Relaxed crystal structures

Ag2HgGeTe2S2 (Fmm2), relaxed in r2SCAN+rVV10:
{"group": "Fmm2", "cell": {"a": 8.336, "b": 8.748, "c": 11.886}, "sites": [["Hg", "4a", 0, 0, 0], ["Ge", "4a", 0, 0, 0.5208], ["Ag", "8b", 0.25, 0.25, 0.2278], ["S", "8d", 0.2775, 0, 0.1277], ["Te", "8c", 0, 0.2721, 0.8824]]}

Ag2HgSnTe2Se2 (P1), relaxed in r2SCAN+rVV10:
{"group": "P1", "cell": {"a": 6.286, "b": 6.254, "c": 7.625, "alpha": 64.97, "beta": 65.96, "gamma": 89.88}, "sites": [["Ag", "1a", 0.022, 0, 0], ["Ag", "1a", 0.7597, 0.1844, 0.4966], ["Hg", "1a", 0.2693, 0.7312, 0.5035], ["Sn", "1a", 0.4921, 0.4859, -0.0006], ["Se", "1a", 0.1499, 0.1127, 0.2437], ["Se", "1a", 0.3739, 0.8502, 0.7628], ["Te", "1a", 0.6496, 0.5969, 0.2476], ["Te", "1a", 0.8687, 0.356, 0.7404]]}
